Relaxed structures from a DFT study of TiCl4 adsorbed on GaN(0001), with three F for every four top Ga atoms

They can include metastable forms and reference structures, such as a clean host or a free molecule. Learned potentials proposed many of the starting structures, and made any amorphous part.

A slab (Cl4F9Ga48H9N48Ti), relaxed in r2SCAN+rVV10 with the first 57 atoms held:
119
Lattice="11.0056 0 0 -5.5028 9.5311 0 0 0 32" pbc="T T F"
H 1.827 0.012 5
H -0.903 1.589 5
H 1.827 3.165 5
H 7.33 3.189 5
H 4.599 4.766 5
H 7.33 6.342 5
H 1.827 6.366 5
H -0.903 7.943 5
H 1.827 9.519 5
N 7.339 0.003 6.02
N 4.586 1.589 5.953
N 10.085 1.589 6.02
N 1.836 3.18 6.02
N 7.339 3.174 6.02
N -0.917 4.766 5.953
N 4.582 4.766 6.02
N -3.667 6.357 6.02
N 1.836 6.351 6.02
N -0.921 7.943 6.02
N 4.586 7.943 5.953
N -3.667 9.528 6.02
Ga 3.708 0.068 6.603
Ga 0.917 1.589 6.64
Ga 6.341 1.589 6.603
Ga 3.708 3.109 6.603
Ga -1.795 3.245 6.603
Ga 0.839 4.766 6.603
Ga 6.42 4.766 6.64
Ga -1.795 6.286 6.603
Ga 3.708 6.422 6.603
Ga 0.917 7.943 6.64
Ga 6.341 7.943 6.603
Ga 3.708 9.463 6.603
N 3.668 0 8.559
N 9.171 0 8.559
N 0.917 1.589 8.559
N 6.42 1.589 8.559
N -1.834 3.177 8.559
N 3.668 3.177 8.559
N 0.917 4.766 8.559
N 6.42 4.766 8.559
N -1.834 6.354 8.559
N 3.668 6.354 8.559
N -4.586 7.943 8.559
N 0.917 7.943 8.559
Ga 1.834 0 9.197
Ga 7.337 0 9.197
Ga -0.917 1.589 9.197
Ga 4.586 1.589 9.197
Ga 1.834 3.177 9.197
Ga 7.337 3.177 9.197
Ga -0.917 4.766 9.197
Ga 4.586 4.766 9.197
Ga -3.668 6.354 9.197
Ga 1.834 6.354 9.197
Ga -0.917 7.943 9.197
Ga 4.586 7.943 9.197
N 4.592 1.597 11.139
N 1.84 3.174 11.09
N -0.941 4.74 11.12
N 4.581 4.79 11.141
N 1.833 6.376 11.139
N 7.32 6.359 11.135
N -0.894 7.925 11.133
N -3.665 9.521 11.112
N -0.91 1.589 11.163
N 7.343 3.154 11.162
N 4.58 7.97 11.161
N 1.832 9.526 11.205
Ga 3.65 3.188 11.749
Ga 0.911 4.755 11.7
Ga -1.834 6.338 11.742
Ga -1.833 9.515 11.743
Ga 0.952 1.589 11.768
Ga 6.403 1.585 11.844
Ga -1.826 3.164 11.846
Ga 6.424 4.75 11.755
Ga 3.659 6.391 11.798
Ga -4.589 7.966 11.798
Ga 9.182 0.021 11.866
Ga 0.909 7.93 11.869
N 1.061 1.598 13.648
N 0.891 4.731 13.568
N -1.801 9.49 13.635
N 3.64 3.227 13.679
N 6.412 4.744 13.694
N -1.864 6.295 13.661
N 9.177 3.151 13.849
N 3.653 6.421 13.772
N -4.568 7.965 13.759
N 9.204 0.049 13.869
N 6.356 1.596 13.861
N 0.892 7.893 13.884
Ga 4.548 4.79 14.218
Ga -3.668 6.355 14.197
Ga 4.433 1.589 14.277
Ga 1.804 3.239 14.413
Ga 7.325 3.185 14.41
Ga -0.844 4.775 14.354
Ga 1.775 6.208 14.394
Ga -1.016 7.867 14.402
Ga 4.637 7.982 14.445
Ga 1.916 0.029 14.492
Ga -0.676 1.605 14.456
Ga 1.825 9.521 14.45
F 0.357 0.263 15.716
F 3.115 1.545 15.684
F 0.17 3.02 15.657
F 2.334 4.846 15.67
F -0.24 5.962 15.706
F -2.284 8.202 15.762
F 4.908 4.496 16.026
F 7.118 6.122 16.037
F 1.856 9.502 16.221
Cl 7.389 3.349 16.736
Cl 4.582 7.312 16.793
Ti 5.958 5.386 17.441
Cl 4.615 4.441 18.872
Cl 7.357 6.21 18.892

A slab (Cl4F9Ga48H9N48Ti), relaxed in r2SCAN+rVV10 with the first 57 atoms held:
119
Lattice="11.0056 0 0 -5.5028 9.5311 0 0 0 32" pbc="T T F"
H 1.827 0.012 5
H -0.903 1.589 5
H 1.827 3.165 5
H 7.33 3.189 5
H 4.599 4.766 5
H 7.33 6.342 5
H 1.827 6.366 5
H -0.903 7.943 5
H 1.827 9.519 5
N 7.339 0.003 6.02
N 4.586 1.589 5.953
N 10.085 1.589 6.02
N 1.836 3.18 6.02
N 7.339 3.174 6.02
N -0.917 4.766 5.953
N 4.582 4.766 6.02
N -3.667 6.357 6.02
N 1.836 6.351 6.02
N -0.921 7.943 6.02
N 4.586 7.943 5.953
N -3.667 9.528 6.02
Ga 3.708 0.068 6.603
Ga 0.917 1.589 6.64
Ga 6.341 1.589 6.603
Ga 3.708 3.109 6.603
Ga -1.795 3.245 6.603
Ga 0.839 4.766 6.603
Ga 6.42 4.766 6.64
Ga -1.795 6.286 6.603
Ga 3.708 6.422 6.603
Ga 0.917 7.943 6.64
Ga 6.341 7.943 6.603
Ga 3.708 9.463 6.603
N 3.668 0 8.559
N 9.171 0 8.559
N 0.917 1.589 8.559
N 6.42 1.589 8.559
N -1.834 3.177 8.559
N 3.668 3.177 8.559
N 0.917 4.766 8.559
N 6.42 4.766 8.559
N -1.834 6.354 8.559
N 3.668 6.354 8.559
N -4.586 7.943 8.559
N 0.917 7.943 8.559
Ga 1.834 0 9.197
Ga 7.337 0 9.197
Ga -0.917 1.589 9.197
Ga 4.586 1.589 9.197
Ga 1.834 3.177 9.197
Ga 7.337 3.177 9.197
Ga -0.917 4.766 9.197
Ga 4.586 4.766 9.197
Ga -3.668 6.354 9.197
Ga 1.834 6.354 9.197
Ga -0.917 7.943 9.197
Ga 4.586 7.943 9.197
N 4.592 1.59 11.144
N 1.825 3.146 11.12
N 7.325 3.175 11.117
N -0.925 4.779 11.081
N 4.567 4.776 11.144
N 1.85 6.366 11.134
N 7.328 6.351 11.143
N -0.887 7.952 11.138
N 7.36 0.002 11.16
N -0.91 1.588 11.153
N 4.585 7.944 11.204
N -3.691 9.52 11.161
Ga -1.834 3.207 11.735
Ga 0.904 4.76 11.696
Ga -1.822 6.351 11.739
Ga -1.846 9.527 11.748
Ga 0.909 1.585 11.84
Ga 6.438 1.591 11.786
Ga 3.649 3.183 11.769
Ga 6.403 4.748 11.777
Ga 0.954 7.944 11.813
Ga 6.423 7.923 11.847
Ga 9.184 0.021 11.861
Ga 3.658 6.349 11.863
N -1.849 3.292 13.613
N 0.865 4.73 13.555
N 3.619 3.152 13.706
N 6.375 4.726 13.695
N -1.797 6.374 13.653
N -1.841 9.519 13.69
N 0.907 1.569 13.829
N 6.427 1.605 13.751
N 0.986 7.947 13.787
N 9.194 0.064 13.861
N 3.631 6.336 13.857
N -4.546 7.881 13.871
Ga 4.575 1.6 14.184
Ga -0.876 7.918 14.222
Ga 7.416 6.208 14.297
Ga 7.344 0.049 14.448
Ga -0.988 1.793 14.435
Ga 7.401 3.211 14.392
Ga 1.769 3.26 14.357
Ga 4.543 4.704 14.448
Ga -0.883 4.796 14.424
Ga 1.735 6.193 14.423
Ga 4.575 7.939 14.447
Ga -3.645 9.519 14.404
F -0.183 3.191 15.643
F 0.162 6.035 15.649
F 8.289 2.072 15.701
F 2.384 4.54 15.67
F -2.82 5.052 15.658
F 4.591 1.364 16.035
F 5.173 4.185 16.037
F -1.302 8.152 16.027
F 4.536 8.016 16.215
Cl 2.005 0.23 16.723
Cl 1.331 9.217 16.785
Ti -1.025 9.507 17.435
Cl 4.489 1.601 18.879
Cl -1.165 7.878 18.873

A slab (Cl4F9Ga48H9N48Ti), relaxed in r2SCAN+rVV10 with the first 57 atoms held:
119
Lattice="11.0056 0 0 -5.5028 9.5311 0 0 0 32" pbc="T T F"
H 1.827 0.012 5
H -0.903 1.589 5
H 1.827 3.165 5
H 7.33 3.189 5
H 4.599 4.766 5
H 7.33 6.342 5
H 1.827 6.366 5
H -0.903 7.943 5
H 1.827 9.519 5
N 7.339 0.003 6.02
N 4.586 1.589 5.953
N 10.085 1.589 6.02
N 1.836 3.18 6.02
N 7.339 3.174 6.02
N -0.917 4.766 5.953
N 4.582 4.766 6.02
N -3.667 6.357 6.02
N 1.836 6.351 6.02
N -0.921 7.943 6.02
N 4.586 7.943 5.953
N -3.667 9.528 6.02
Ga 3.708 0.068 6.603
Ga 0.917 1.589 6.64
Ga 6.341 1.589 6.603
Ga 3.708 3.109 6.603
Ga -1.795 3.245 6.603
Ga 0.839 4.766 6.603
Ga 6.42 4.766 6.64
Ga -1.795 6.286 6.603
Ga 3.708 6.422 6.603
Ga 0.917 7.943 6.64
Ga 6.341 7.943 6.603
Ga 3.708 9.463 6.603
N 3.668 0 8.559
N 9.171 0 8.559
N 0.917 1.589 8.559
N 6.42 1.589 8.559
N -1.834 3.177 8.559
N 3.668 3.177 8.559
N 0.917 4.766 8.559
N 6.42 4.766 8.559
N -1.834 6.354 8.559
N 3.668 6.354 8.559
N -4.586 7.943 8.559
N 0.917 7.943 8.559
Ga 1.834 0 9.197
Ga 7.337 0 9.197
Ga -0.917 1.589 9.197
Ga 4.586 1.589 9.197
Ga 1.834 3.177 9.197
Ga 7.337 3.177 9.197
Ga -0.917 4.766 9.197
Ga 4.586 4.766 9.197
Ga -3.668 6.354 9.197
Ga 1.834 6.354 9.197
Ga -0.917 7.943 9.197
Ga 4.586 7.943 9.197
N 4.578 1.603 11.082
N 1.811 3.156 11.138
N 7.345 3.186 11.117
N -0.921 4.761 11.144
N 4.593 4.772 11.143
N -3.668 6.376 11.144
N -0.885 7.935 11.12
N -3.686 9.524 11.134
N 10.075 1.57 11.16
N 1.855 6.368 11.161
N 4.585 7.944 11.204
N 1.831 9.525 11.153
Ga 3.68 0.008 11.697
Ga 6.394 1.604 11.737
Ga 3.666 3.165 11.739
Ga 0.927 4.774 11.749
Ga 0.898 1.557 11.813
Ga 9.161 3.163 11.787
Ga 6.444 4.771 11.777
Ga 3.684 6.341 11.847
Ga -1.829 6.374 11.77
Ga 0.924 7.948 11.841
Ga 9.147 -0.001 11.862
Ga -4.576 7.949 11.863
N 3.725 0.027 13.555
N 6.328 1.66 13.615
N 3.634 3.154 13.654
N 0.932 4.765 13.691
N 6.477 4.785 13.695
N -1.787 6.385 13.707
N 0.879 1.531 13.789
N 9.153 3.18 13.753
N 0.939 7.941 13.829
N 9.104 0.013 13.863
N 3.702 6.29 13.871
N -4.551 7.966 13.857
Ga 1.836 3.129 14.223
Ga -0.921 4.781 14.186
Ga 4.673 4.625 14.297
Ga 2.024 0.005 14.424
Ga 7.195 0.164 14.437
Ga 4.542 1.573 14.423
Ga 10.042 1.607 14.449
Ga 7.275 3.14 14.396
Ga 1.833 6.328 14.404
Ga -3.593 6.36 14.448
Ga -0.956 8.041 14.359
Ga 4.594 7.95 14.447
F 5.581 0.163 15.643
F 2.949 1.289 15.65
F 7.817 1.8 15.704
F 5.29 3.387 15.661
F -2.374 8.147 15.671
F 1.848 3.616 16.027
F -0.724 4.65 16.036
F 7.551 5.55 16.035
F 4.549 8.021 16.215
Cl 1.55 6.324 16.722
Cl -0.393 1.872 16.789
Ti 0.537 4.056 17.435
Cl 2.017 3.359 18.873
Cl -0.874 4.863 18.88

A slab (Cl4F9Ga48H9N48Ti), relaxed in r2SCAN+rVV10 with the first 57 atoms held:
119
Lattice="11.0056 0 0 -5.5028 9.5311 0 0 0 32" pbc="T T F"
H 1.827 0.012 5
H -0.903 1.589 5
H 1.827 3.165 5
H 7.33 3.189 5
H 4.599 4.766 5
H 7.33 6.342 5
H 1.827 6.366 5
H -0.903 7.943 5
H 1.827 9.519 5
N 7.339 0.003 6.02
N 4.586 1.589 5.953
N 10.085 1.589 6.02
N 1.836 3.18 6.02
N 7.339 3.174 6.02
N -0.917 4.766 5.953
N 4.582 4.766 6.02
N -3.667 6.357 6.02
N 1.836 6.351 6.02
N -0.921 7.943 6.02
N 4.586 7.943 5.953
N -3.667 9.528 6.02
Ga 3.708 0.068 6.603
Ga 0.917 1.589 6.64
Ga 6.341 1.589 6.603
Ga 3.708 3.109 6.603
Ga -1.795 3.245 6.603
Ga 0.839 4.766 6.603
Ga 6.42 4.766 6.64
Ga -1.795 6.286 6.603
Ga 3.708 6.422 6.603
Ga 0.917 7.943 6.64
Ga 6.341 7.943 6.603
Ga 3.708 9.463 6.603
N 3.668 0 8.559
N 9.171 0 8.559
N 0.917 1.589 8.559
N 6.42 1.589 8.559
N -1.834 3.177 8.559
N 3.668 3.177 8.559
N 0.917 4.766 8.559
N 6.42 4.766 8.559
N -1.834 6.354 8.559
N 3.668 6.354 8.559
N -4.586 7.943 8.559
N 0.917 7.943 8.559
Ga 1.834 0 9.197
Ga 7.337 0 9.197
Ga -0.917 1.589 9.197
Ga 4.586 1.589 9.197
Ga 1.834 3.177 9.197
Ga 7.337 3.177 9.197
Ga -0.917 4.766 9.197
Ga 4.586 4.766 9.197
Ga -3.668 6.354 9.197
Ga 1.834 6.354 9.197
Ga -0.917 7.943 9.197
Ga 4.586 7.943 9.197
N 7.34 0.024 11.148
N -0.9 1.576 11.1
N 4.58 1.596 11.134
N 7.305 3.19 11.114
N -0.908 4.769 11.128
N 4.579 4.767 11.149
N -3.651 6.348 11.139
N 4.59 7.92 11.144
N -3.677 9.529 11.149
N 1.827 3.185 11.15
N 1.829 6.361 11.167
N -0.9 7.929 11.165
Ga 9.16 3.164 11.678
Ga 3.676 0.006 11.75
Ga 9.198 0 11.756
Ga 0.907 1.602 11.798
Ga 6.402 1.617 11.793
Ga 3.659 3.178 11.811
Ga 0.906 4.766 11.837
Ga 6.414 4.782 11.8
Ga -1.828 6.324 11.816
Ga 3.662 6.345 11.83
Ga 6.424 7.915 11.79
Ga 0.948 7.967 11.814
N 9.122 3.114 13.537
N 0.886 1.579 13.747
N 3.644 3.162 13.749
N 6.415 4.802 13.733
N 6.447 7.889 13.748
N -1.825 9.528 13.692
N 3.731 9.526 13.673
N 6.37 1.66 13.765
N 0.873 4.768 13.797
N -1.796 6.3 13.801
N 3.653 6.34 13.796
N 0.977 8.039 13.798
Ga -0.883 7.936 14.231
Ga -3.685 9.521 14.199
Ga 7.439 0.15 14.319
Ga 7.39 3.236 14.329
Ga 4.539 1.59 14.398
Ga 10.024 1.646 14.378
Ga -0.989 4.573 14.407
Ga 4.578 4.738 14.399
Ga 1.812 6.36 14.431
Ga 4.594 7.937 14.37
Ga 1.788 3.17 14.461
Ga -3.627 6.317 14.469
F 8.283 4.353 15.645
F 8.221 1.336 15.651
F -0.447 3.047 15.651
F 2.068 0.076 16.03
F 4.96 4.591 16.117
F -1.099 7.981 16.062
F 4.604 8.306 16.096
F 2.208 3.082 16.164
F 1.57 6.468 16.169
Cl 4.681 1.234 16.675
Cl -3.637 6.844 16.807
Ti -2.302 8.796 17.446
Cl 1.906 0.27 18.863
Cl -0.933 7.944 18.904

A slab (Cl4F9Ga48H9N48Ti), relaxed in r2SCAN+rVV10 with the first 57 atoms held:
119
Lattice="11.0056 0 0 -5.5028 9.5311 0 0 0 32" pbc="T T F"
H 1.827 0.012 5
H -0.903 1.589 5
H 1.827 3.165 5
H 7.33 3.189 5
H 4.599 4.766 5
H 7.33 6.342 5
H 1.827 6.366 5
H -0.903 7.943 5
H 1.827 9.519 5
N 7.339 0.003 6.02
N 4.586 1.589 5.953
N 10.085 1.589 6.02
N 1.836 3.18 6.02
N 7.339 3.174 6.02
N -0.917 4.766 5.953
N 4.582 4.766 6.02
N -3.667 6.357 6.02
N 1.836 6.351 6.02
N -0.921 7.943 6.02
N 4.586 7.943 5.953
N -3.667 9.528 6.02
Ga 3.708 0.068 6.603
Ga 0.917 1.589 6.64
Ga 6.341 1.589 6.603
Ga 3.708 3.109 6.603
Ga -1.795 3.245 6.603
Ga 0.839 4.766 6.603
Ga 6.42 4.766 6.64
Ga -1.795 6.286 6.603
Ga 3.708 6.422 6.603
Ga 0.917 7.943 6.64
Ga 6.341 7.943 6.603
Ga 3.708 9.463 6.603
N 3.668 0 8.559
N 9.171 0 8.559
N 0.917 1.589 8.559
N 6.42 1.589 8.559
N -1.834 3.177 8.559
N 3.668 3.177 8.559
N 0.917 4.766 8.559
N 6.42 4.766 8.559
N -1.834 6.354 8.559
N 3.668 6.354 8.559
N -4.586 7.943 8.559
N 0.917 7.943 8.559
Ga 1.834 0 9.197
Ga 7.337 0 9.197
Ga -0.917 1.589 9.197
Ga 4.586 1.589 9.197
Ga 1.834 3.177 9.197
Ga 7.337 3.177 9.197
Ga -0.917 4.766 9.197
Ga 4.586 4.766 9.197
Ga -3.668 6.354 9.197
Ga 1.834 6.354 9.197
Ga -0.917 7.943 9.197
Ga 4.586 7.943 9.197
N 4.603 1.596 11.134
N 1.818 3.143 11.112
N -0.934 4.737 11.113
N 4.557 4.772 11.122
N -3.668 6.371 11.132
N 1.843 6.373 11.131
N -0.892 7.919 11.123
N 7.324 0.012 11.166
N -0.907 1.598 11.171
N 7.329 3.182 11.155
N 4.603 7.943 11.179
N -3.66 9.527 11.154
Ga 0.913 4.755 11.7
Ga 6.392 4.788 11.738
Ga -1.8 9.517 11.74
Ga 9.165 0.011 11.788
Ga 0.934 1.572 11.847
Ga 6.414 1.609 11.842
Ga 3.64 3.172 11.75
Ga 9.155 3.183 11.837
Ga -1.819 6.327 11.751
Ga 3.661 6.351 11.815
Ga -4.556 7.949 11.838
Ga 0.922 7.939 11.826
N 0.911 4.744 13.561
N 6.321 4.859 13.631
N -1.71 9.49 13.635
N 9.166 0.022 13.735
N 3.588 3.161 13.659
N -1.801 6.273 13.661
N 0.963 1.532 13.833
N 9.111 3.186 13.825
N 3.655 6.363 13.8
N 0.937 7.937 13.8
N 6.4 1.643 13.866
N -4.517 7.95 13.877
Ga 4.492 1.624 14.327
Ga -3.581 6.282 14.33
Ga 4.599 7.961 14.277
Ga 7.338 0.015 14.391
Ga -0.893 1.623 14.359
Ga 1.772 3.248 14.424
Ga 7.225 3.363 14.414
Ga -0.816 4.743 14.423
Ga 4.506 4.682 14.364
Ga 1.764 6.235 14.39
Ga -0.941 7.836 14.361
Ga -3.446 9.527 14.46
F 2.615 4.743 15.623
F 0.063 6.203 15.623
F 3.11 1.365 15.699
F 0.163 3.444 15.658
F 5.407 3.561 15.686
F 7.892 4.922 15.69
F -2.341 8.037 15.692
F 4.415 8.043 16.131
F 9.857 1.177 16.161
Cl 1.749 9.413 16.635
Cl -4.466 9.392 17.688
Ti 4.326 9.39 17.664
Cl 3.772 7.701 18.942
Cl 9.303 1.479 19.032

A slab (F9Ga48H9N48), relaxed in r2SCAN+rVV10 with the first 57 atoms held:
114
Lattice="11.0056 0 0 -5.5028 9.5311 0 0 0 28" pbc="T T F"
H 1.827 0.012 5
H -0.903 1.589 5
H 1.827 3.165 5
H 7.33 3.189 5
H 4.599 4.766 5
H 7.33 6.342 5
H 1.827 6.366 5
H -0.903 7.943 5
H 1.827 9.519 5
N 7.339 0.003 6.02
N 4.586 1.589 5.953
N 10.085 1.589 6.02
N 1.836 3.18 6.02
N 7.339 3.174 6.02
N -0.917 4.766 5.953
N 4.582 4.766 6.02
N -3.667 6.357 6.02
N 1.836 6.351 6.02
N -0.921 7.943 6.02
N 4.586 7.943 5.953
N -3.667 9.528 6.02
Ga 3.708 0.068 6.603
Ga 0.917 1.589 6.64
Ga 6.341 1.589 6.603
Ga 3.708 3.109 6.603
Ga -1.795 3.245 6.603
Ga 0.839 4.766 6.603
Ga 6.42 4.766 6.64
Ga -1.795 6.286 6.603
Ga 3.708 6.422 6.603
Ga 0.917 7.943 6.64
Ga 6.341 7.943 6.603
Ga 3.708 9.463 6.603
N 3.668 0 8.559
N 9.171 0 8.559
N 0.917 1.589 8.559
N 6.42 1.589 8.559
N -1.834 3.177 8.559
N 3.668 3.177 8.559
N 0.917 4.766 8.559
N 6.42 4.766 8.559
N -1.834 6.354 8.559
N 3.668 6.354 8.559
N -4.586 7.943 8.559
N 0.917 7.943 8.559
Ga 1.834 0 9.197
Ga 7.337 0 9.197
Ga -0.917 1.589 9.197
Ga 4.586 1.589 9.197
Ga 1.834 3.177 9.197
Ga 7.337 3.177 9.197
Ga -0.917 4.766 9.197
Ga 4.586 4.766 9.197
Ga -3.668 6.354 9.197
Ga 1.834 6.354 9.197
Ga -0.917 7.943 9.197
Ga 4.586 7.943 9.197
N 7.313 0.019 11.116
N -0.923 1.618 11.115
N 1.862 3.166 11.116
N 1.862 6.364 11.115
N -0.922 7.913 11.116
N -3.692 9.512 11.115
N 4.584 1.586 11.151
N 7.336 3.177 11.185
N -0.915 4.765 11.152
N 4.586 4.766 11.185
N 7.336 6.353 11.185
N 4.584 7.945 11.152
Ga 9.155 0.027 11.718
Ga 0.916 1.588 11.717
Ga 0.948 4.766 11.717
Ga 0.917 7.942 11.718
Ga -1.85 9.505 11.716
Ga 6.404 1.585 11.84
Ga -1.824 3.188 11.84
Ga 3.673 3.162 11.839
Ga -1.824 6.342 11.839
Ga 3.673 6.369 11.84
Ga 6.404 7.946 11.839
Ga 6.42 4.765 11.858
N 9.107 0.109 13.609
N 0.916 1.588 13.615
N 1.042 4.765 13.609
N 0.916 7.942 13.615
N -1.898 9.423 13.607
N 6.368 1.558 13.833
N 3.667 3.118 13.833
N -1.784 3.206 13.833
N 6.418 4.765 13.832
N -1.784 6.325 13.833
N 3.667 6.413 13.834
N 6.368 7.972 13.833
Ga 1.82 0.065 14.327
Ga -0.855 1.568 14.328
Ga 1.783 3.133 14.327
Ga 1.783 6.398 14.329
Ga -0.856 7.964 14.327
Ga 1.82 9.465 14.328
Ga 4.478 1.405 14.408
Ga 7.347 3.157 14.433
Ga -0.706 4.766 14.408
Ga 4.562 4.766 14.433
Ga -3.659 6.373 14.432
Ga 4.479 8.127 14.408
F 10.686 0.233 15.656
F 2.706 1.195 15.656
F 0.36 3.331 15.655
F 0.36 6.193 15.658
F 2.704 8.335 15.657
F -0.319 9.294 15.656
F 7.502 2.89 16.172
F 4.252 4.765 16.172
F -3.507 6.638 16.172
